Relaxed crystal structures

Ba4Si2Te5Se3 (P1), relaxed in r2SCAN+rVV10:
{"group": "P1", "cell": {"a": 7.281, "b": 7.372, "c": 9.469, "alpha": 108.69, "beta": 90.09, "gamma": 89.98}, "sites": [["Ba", "1a", 0, 0, 0], ["Ba", "1a", 0.0001, 0.9563, 0.4908], ["Ba", "1a", 0.5136, 0.5327, 0.3949], ["Ba", "1a", 0.5199, 0.4934, 0.8684], ["Si", "1a", 0.0098, 0.5424, 0.6457], ["Si", "1a", 0.5131, 0.9522, 0.2325], ["Te", "1a", 0.0053, 0.3711, 0.3701], ["Te", "1a", 0.0082, 0.344, 0.8177], ["Te", "1a", 0.2461, 0.7292, 0.17], ["Te", "1a", 0.5055, 0.1136, 0.5108], ["Te", "1a", 0.5068, 0.1492, 0.0594], ["Se", "1a", 0.2568, 0.7399, 0.7007], ["Se", "1a", 0.7615, 0.7409, 0.7006], ["Se", "1a", 0.7589, 0.7546, 0.1776]]}
